Relaxed surfaces of Y2O2CN2 (P-3m1)

Miller indices refer to the conventional cell with roughly a = 3.7 Å, c = 8.2 Å. A slab's termination, or an adsorbate's site, needn't be the most stable one. Unless it was free, the lattice is the bulk crystal's, which may come from another functional.

A (10-11) slab (4 C, 8 N, 8 O and 8 Y atoms), relaxed in r2SCAN+rVV10:
28
Lattice="3.695 0 0 1.8475 8.7727 0 0 0 25.8464" pbc="T T F"
O 1.847 6.828 7.701
N 1.847 1.617 8.275
Y 3.695 5.835 8.407
C 1.847 2.827 8.477
Y 3.695 0.009 8.693
N 1.847 4.04 8.706
O 3.695 7.821 9.434
O 3.695 5.409 10.587
N 3.695 0.349 11.196
Y 1.847 4.417 11.311
C 3.695 1.548 11.449
Y 3.695 7.447 11.602
N 3.695 2.745 11.707
O 1.847 6.46 12.318
O 1.847 4.082 13.529
N 3.695 7.798 14.14
Y 3.695 3.096 14.245
C 1.847 0.221 14.397
Y 1.847 6.125 14.536
N 1.847 1.42 14.651
O 3.695 5.133 15.259
O 3.695 2.721 16.412
N 1.847 6.503 17.141
Y 1.847 1.76 17.153
Y 3.695 4.707 17.439
C 1.847 7.715 17.37
N 3.695 0.153 17.571
O 1.847 3.714 18.145

A (0001) slab (2 C, 4 N, 4 O and 4 Y atoms), relaxed in r2SCAN+rVV10:
14
Lattice="3.695 0 0 -1.8475 3.1999 0 0 0 29.9509" pbc="T T F"
O 1.847 1.067 7.609
Y 0 2.133 8.241
N 0 0 9.663
C 0 0 10.891
N 0 0 12.118
Y 1.847 1.067 13.524
O 0 2.133 14.132
O 1.847 1.067 15.819
Y 0 2.133 16.427
N 0 0 17.833
C 0 0 19.06
N 0 0 20.288
Y 1.847 1.067 21.71
O 0 2.133 22.342

A (10-11) slab (6 C, 12 N, 12 O and 12 Y atoms), relaxed in r2SCAN+rVV10 with the first 14 atoms held:
42
Lattice="3.695 0 0 1.8475 8.7727 0 0 0 31.8054" pbc="T T F"
O 1.847 4.097 13.609
N 3.695 7.931 13.965
C 1.847 0.301 14.413
Y 3.695 3.142 14.38
Y 1.847 6.233 14.446
N 1.847 1.444 14.861
O 3.695 5.278 15.217
O 3.695 2.93 16.588
N 1.847 6.764 16.945
Y 1.847 1.975 17.36
Y 3.695 5.066 17.425
C 1.847 7.907 17.392
N 3.695 0.276 17.84
O 1.847 4.111 18.196
O 1.847 6.668 7.674
N 1.847 1.498 8.185
Y 3.695 5.69 8.407
C 1.847 2.694 8.459
Y 1.847 8.663 8.604
N 1.847 3.892 8.757
O 3.695 7.713 9.359
O 3.695 5.313 10.597
N 3.695 0.329 11.07
Y 1.847 4.34 11.359
C 3.695 1.494 11.455
Y 3.695 7.417 11.521
N 3.695 2.656 11.844
O 1.847 6.437 12.251
O 1.847 1.771 19.555
N 3.695 5.551 19.961
Y 3.695 0.791 20.284
Y 1.847 3.868 20.446
C 3.695 6.714 20.35
N 3.695 7.878 20.735
O 3.695 2.895 21.209
O 3.695 0.495 22.446
N 1.847 4.315 23.048
Y 3.695 8.317 23.201
C 1.847 5.513 23.346
Y 3.695 2.518 23.399
N 1.847 6.71 23.621
O 1.847 1.54 24.131
